Relaxed surfaces of S7Hf4Li (R3m)

Miller indices refer to the conventional cell with roughly a = 3.6 Å, c = 62.5 Å. A slab's termination, or an adsorbate's site, needn't be the most stable one. Unless it was free, the lattice is the bulk crystal's, which may come from another functional.

A (0001) slab (4 Hf, 1 Li and 7 S atoms), relaxed in r2SCAN+rVV10 with the first 5 atoms held:
12
Lattice="3.6169 0 0 -1.8085 3.1323 0 0 0 32.9034" pbc="T T F"
S 0 0 13.37
Hf 1.808 1.044 14.783
S 0 2.088 16.356
Li 1.808 1.044 17.968
S 0 0 19.552
S 0 0 7.495
Hf 1.808 1.044 8.938
S 0 2.088 10.386
Hf 1.808 1.044 21.124
S 0 2.088 22.519
Hf 0 0 23.969
S 1.808 1.044 25.408
